Relaxed surfaces of Na3GeTe3 (P21/c)

Miller indices refer to the conventional cell with roughly a = 8.8 Å, b = 12.9 Å, c = 8.9 Å, beta = 119.8°. A slab's termination, or an adsorbate's site, needn't be the most stable one. Unless it was free, the lattice is the bulk crystal's, which may come from another functional.

A (010) slab (4 Ge, 12 Na and 12 Te atoms), relaxed in r2SCAN+rVV10:
28
Lattice="8.8281 0 0 4.4012 7.693 0 0 0 27.0934" pbc="T T F"
Te 6.129 1.083 7.783
Na 9.827 5.747 7.798
Na 4.481 7.656 8.636
Te 6.932 5.589 8.667
Na 4.769 3.509 9.6
Te 1.96 1.971 10.099
Ge 5.608 0.266 10.159
Ge 7.595 7.418 10.387
Te 11.274 5.747 10.667
Na 8.436 4.026 11.131
Te 6.215 1.974 12.005
Na 8.776 0.149 12.386
Te 7.199 6.596 12.811
Na 3.397 2.129 13.23
Na 10.011 5.976 13.863
Te 9.412 2.75 14.283
Na 6.562 3.995 14.708
Te 4.001 5.82 15.088
Na 1.822 0.179 15.962
Te 4.659 1.901 16.426
Ge 9.809 3.572 16.706
Ge 3.395 4.113 16.934
Te 8.575 5.817 16.994
Na 11.383 7.355 17.494
Te 9.145 1.742 18.426
Na 6.694 3.809 18.458
Na 3.212 1.901 19.296
Te 3.916 4.929 19.31

A (010) slab (4 Ge, 12 Na and 12 Te atoms), relaxed in r2SCAN+rVV10:
28
Lattice="8.8281 0 0 4.4012 7.693 0 0 0 28.2056" pbc="T T F"
Na 3.341 0.677 7.827
Te 6.195 1.342 8.389
Te 6.965 5.709 9.145
Na 4.307 7.496 9.332
Na 4.733 3.721 10.181
Te 1.956 1.996 10.417
Ge 5.613 0.348 10.695
Ge 7.606 7.48 10.932
Te 11.292 5.887 11.345
Na 8.512 4.09 11.448
Te 6.195 2.143 12.49
Na 8.675 0.223 13.084
Te 7.163 6.722 13.351
Na 3.402 2.183 13.83
Na 10.017 6.03 14.376
Te 9.377 2.875 14.855
Na 6.461 4.069 15.122
Te 3.982 5.989 15.716
Na 1.897 0.244 16.757
Te 4.678 2.04 16.86
Ge 9.82 3.633 17.274
Ge 3.4 4.195 17.51
Te 8.571 5.843 17.789
Na 11.347 7.567 18.024
Na 6.521 3.65 18.874
Te 9.178 1.862 19.061
Te 3.982 5.188 19.817
Na 9.955 4.524 20.379

A (011) slab (8 Ge, 24 Na and 24 Te atoms), relaxed in r2SCAN+rVV10:
56
Lattice="8.8281 0 0 4.4012 14.9592 0 0 0 28.1244" pbc="T T F"
Na 5.418 1.017 7.836
Na 7.682 6.658 7.85
Te 2.574 0.065 8.113
Te 9.312 9.149 8.412
Na 8.559 12.286 8.442
Te 4.836 6.727 9.002
Te 11.354 13.643 9.348
Na 8.923 1.373 9.658
Te 9.205 5.043 9.882
Na 6.552 9.307 10.076
Te 6.119 2.673 10.305
Na 3.268 4.002 10.316
Ge 9.854 7.504 10.354
Ge 7.615 14.73 10.606
Ge 5.613 0.212 10.96
Ge 3.426 7.571 10.966
Na 10.058 10.989 11.204
Te 7.263 12.269 11.332
Na 6.622 5.738 11.57
Te 4.017 9.94 11.79
Na 4.352 13.28 12.012
Te 1.946 1.367 12.168
Te 8.587 8.21 12.51
Te 3.77 5.877 12.916
Te 10.632 14.657 13.404
Na 4.674 2.552 13.475
Na 9.712 5.366 13.795
Na 6.336 10.249 13.884
Na 11.294 8.666 14.24
Na 7.918 13.55 14.329
Na 8.555 1.404 14.65
Te 6.999 4.259 14.721
Te 5.033 13.038 15.209
Te 9.044 10.706 15.615
Te 2.456 2.589 15.956
Na 4.451 5.636 16.113
Te 4.785 8.975 16.335
Na 11.009 13.178 16.554
Te 10.368 6.646 16.792
Na 7.572 7.926 16.921
Ge 7.616 3.744 17.164
Ge 5.377 11.345 17.158
Ge 10.015 4.186 17.519
Te 7.11 1.283 17.82
Ge 7.776 11.411 17.77
Na 5.534 14.914 17.809
Na 11.078 9.609 18.048
Te 8.425 13.873 18.243
Na 4.306 2.583 18.467
Te 6.277 5.272 18.776
Te 3.966 12.188 19.123
Na 9.072 6.629 19.682
Te 8.318 9.766 19.713
Te 1.827 3.892 20.012
Na 7.811 2.939 20.288
Na 9.948 12.257 20.275

A (11-1) slab (8 Ge, 24 Na and 24 Te atoms), relaxed in r2SCAN+rVV10:
56
Lattice="8.863 0 0 -4.3839 14.9437 0 0 0 27.6638" pbc="T T F"
Na 1.084 8.607 7.456
Te 7.168 3.585 7.804
Te 0.426 11.553 8.208
Na 4.941 5.718 8.408
Te -1.672 7.808 8.383
Na 0.929 2.224 9.018
Na -2.035 13.297 9.021
Te 3.831 1.081 9.31
Ge -0.875 9.877 9.693
Ge 5.866 2.616 9.778
Na 3.192 10.997 9.752
Te 3.997 14.387 9.848
Te 2.663 7.825 10.003
Na -0.77 5.518 10.358
Na 1.011 13.636 10.72
Te -2.821 10.982 10.97
Ge 7.466 1.435 11.241
Te 4.982 4.606 11.224
Ge 0.79 9.088 11.337
Na 5.58 7.877 11.482
Te 0.379 3.123 12.053
Na 3.316 1.926 12.301
Te 1.719 11.164 12.573
Na 2.411 5.87 12.689
Na 4.398 13.316 12.807
Te -0.322 7.477 13.001
Te 6.215 0.601 13.338
Na -1.459 11.097 13.678
Na 5.938 3.847 13.986
Te -1.735 14.342 14.326
Te 4.801 7.466 14.663
Na 0.081 1.628 14.856
Na 2.068 9.074 14.975
Te 2.76 3.78 15.091
Na 1.163 13.018 15.362
Te 4.1 11.82 15.611
Na -1.101 7.066 16.182
Ge 3.689 5.856 16.327
Te -0.503 10.338 16.44
Ge -2.987 13.509 16.422
Te 7.3 3.961 16.694
Na 3.469 1.308 16.944
Na 5.249 9.426 17.306
Te 1.817 7.118 17.661
Te 0.482 0.556 17.816
Na 1.287 3.947 17.912
Ge -1.387 12.327 17.886
Ge 5.354 5.067 17.971
Te 0.648 13.863 18.354
Na 6.515 1.647 18.643
Na 3.55 12.719 18.646
Te 6.151 7.136 19.281
Na -0.462 9.226 19.256
Te 4.053 3.391 19.456
Te -2.688 11.359 19.859
Na 3.395 6.336 20.208

A (100) slab (8 Ge, 24 Na and 24 Te atoms), relaxed in r2SCAN+rVV10:
56
Lattice="8.8758 0 0 0 12.8295 0 0 0 30.2241" pbc="T T F"
Na 4.075 8.684 8.011
Na 8.513 10.56 8.011
Te 1.162 7.859 8.54
Te 5.6 11.385 8.54
Na 3.6 1.028 9.296
Te 6.473 2.545 9.293
Te 2.035 3.87 9.293
Na 8.038 5.387 9.296
Ge 7.038 0.177 10.056
Ge 2.6 6.238 10.056
Te 5.117 6.842 10.18
Te 0.679 12.403 10.18
Na 8.861 9.187 11.185
Na 4.423 10.058 11.185
Na 0.116 2.884 11.463
Na 4.554 3.531 11.463
Ge 1.876 6.522 12.405
Ge 6.314 12.722 12.405
Te 3.772 0.338 12.492
Te 8.21 6.076 12.492
Te 2.373 8.929 13.223
Te 6.811 10.315 13.223
Na 5.23 7.193 13.398
Na 0.792 12.051 13.398
Te 7.557 1.624 13.86
Te 3.119 4.791 13.86
Na 4.628 1.969 15.126
Na 0.19 4.446 15.126
Na 8.755 8.384 15.098
Na 4.317 10.86 15.098
Te 5.827 8.038 16.364
Te 1.389 11.206 16.364
Na 8.153 0.779 16.826
Na 3.715 5.636 16.826
Te 2.135 2.514 17.001
Te 6.573 3.901 17.001
Te 0.735 6.753 17.732
Te 5.173 12.491 17.732
Ge 2.632 0.108 17.819
Ge 7.07 6.307 17.819
Na 4.391 9.299 18.761
Na 8.829 9.946 18.761
Na 4.522 2.772 19.039
Na 0.084 3.643 19.039
Te 8.267 0.427 20.044
Te 3.829 5.988 20.044
Ge 6.346 6.591 20.168
Ge 1.908 12.653 20.168
Na 0.908 7.443 20.928
Te 6.911 8.96 20.931
Te 2.473 10.285 20.931
Na 5.346 11.801 20.928
Te 3.345 1.444 21.684
Te 7.783 4.971 21.684
Na 0.433 2.269 22.213
Na 4.871 4.146 22.213

A (010) slab with CO added as an adsorbate (1 C, 4 Ge, 12 Na, 1 O and 12 Te atoms), relaxed in r2SCAN+rVV10 with the first 14 atoms held:
30
Lattice="8.8281 0 0 4.4012 7.693 0 0 0 27.0934" pbc="T T F"
Te 6.129 1.082 6.533
Na 9.827 5.747 6.548
Te 6.932 5.589 7.418
Na 4.481 7.656 7.386
Na 4.769 3.509 8.35
Te 1.96 1.971 8.849
Ge 5.608 0.266 8.91
Ge 7.595 7.418 9.137
Te 11.274 5.747 9.417
Na 8.436 4.026 9.881
Te 6.215 1.973 10.756
Na 8.775 0.149 11.136
Te 7.199 6.596 11.561
Na 3.396 2.13 11.98
Na 10.036 5.995 12.558
Te 9.412 2.768 13.025
Na 6.552 3.999 13.502
Te 4.006 5.861 13.846
Na 1.784 0.251 14.737
Te 4.605 1.943 15.244
Ge 9.79 3.624 15.439
Te 8.568 5.886 15.63
Ge 3.37 4.175 15.699
Na 11.361 7.458 16.206
Te 9.09 1.85 17.194
Na 6.737 4.009 17.383
Na 3.154 1.995 18.149
Te 3.855 5.046 18.067
C 7.434 6.23 18.772
O 7.56 7.332 19.017

A (010) slab with CO added as an adsorbate (1 C, 4 Ge, 12 Na, 1 O and 12 Te atoms), relaxed in r2SCAN+rVV10 with the first 14 atoms held:
30
Lattice="8.8281 0 0 4.4012 7.693 0 0 0 27.0934" pbc="T T F"
Te 6.129 1.082 6.533
Na 9.827 5.747 6.548
Te 6.932 5.589 7.418
Na 4.481 7.656 7.386
Na 4.769 3.509 8.35
Te 1.96 1.971 8.849
Ge 5.608 0.266 8.91
Ge 7.595 7.418 9.137
Te 11.274 5.747 9.417
Na 8.436 4.026 9.881
Te 6.215 1.973 10.756
Na 8.775 0.149 11.136
Te 7.199 6.596 11.561
Na 3.396 2.13 11.98
Na 10.012 5.981 12.62
Te 9.41 2.752 13.033
Na 6.562 3.996 13.456
Te 4.003 5.817 13.846
Na 1.825 0.182 14.706
Te 4.665 1.895 15.163
Ge 9.806 3.571 15.458
Ge 3.39 4.099 15.685
Te 8.575 5.819 15.755
Na 11.395 7.346 16.254
Te 9.157 1.745 17.181
Na 6.691 3.804 17.209
Na 3.276 1.787 18.039
Te 3.903 4.905 18.063
C 2.277 2.418 20.337
O 10.504 2.952 21.128

A (010) slab (4 Ge, 12 Na and 12 Te atoms), relaxed in HSE06+D4 with the first 14 atoms held:
28
Lattice="8.8281 0 0 4.4012 7.693 0 0 0 27.0934" pbc="T T F"
Te 6.129 1.082 6.533
Na 9.827 5.747 6.548
Te 6.932 5.589 7.418
Na 4.481 7.656 7.386
Na 4.769 3.509 8.35
Te 1.96 1.971 8.849
Ge 5.608 0.266 8.91
Ge 7.595 7.418 9.137
Te 11.274 5.747 9.417
Na 8.436 4.026 9.881
Te 6.215 1.973 10.756
Na 8.775 0.149 11.136
Te 7.199 6.596 11.561
Na 3.396 2.13 11.98
Na 10.018 5.998 12.582
Te 9.413 2.768 12.999
Na 6.56 3.992 13.44
Te 4.003 5.818 13.814
Na 1.812 0.182 14.682
Te 4.634 1.888 15.123
Ge 9.811 3.589 15.407
Ge 3.396 4.099 15.629
Te 8.595 5.834 15.709
Na 11.39 7.361 16.21
Te 9.138 1.765 17.117
Na 6.731 3.88 17.242
Na 3.194 1.901 17.985
Te 3.92 4.913 18.001

A (010) slab with CO added as an adsorbate (1 C, 4 Ge, 12 Na, 1 O and 12 Te atoms), relaxed in HSE06+D4 with the first 14 atoms held:
30
Lattice="8.8281 0 0 4.4012 7.693 0 0 0 27.0934" pbc="T T F"
Te 6.129 1.082 6.533
Na 9.827 5.747 6.548
Te 6.932 5.589 7.418
Na 4.481 7.656 7.386
Na 4.769 3.509 8.35
Te 1.96 1.971 8.849
Ge 5.608 0.266 8.91
Ge 7.595 7.418 9.137
Te 11.274 5.747 9.417
Na 8.436 4.026 9.881
Te 6.215 1.973 10.756
Na 8.775 0.149 11.136
Te 7.199 6.596 11.561
Na 3.396 2.13 11.98
Na 10.034 6.001 12.541
Te 9.412 2.772 12.991
Na 6.553 3.979 13.463
Te 4.011 5.832 13.803
Na 1.789 0.215 14.681
Te 4.586 1.901 15.166
Ge 9.805 3.617 15.391
Ge 3.384 4.135 15.63
Te 8.594 5.871 15.617
Na 11.377 7.434 16.158
Te 9.109 1.827 17.123
Na 6.788 3.995 17.388
Te 3.893 5 17.99
Na 3.145 1.992 18.109
C 7.548 6.227 18.884
O 7.683 7.324 19.109
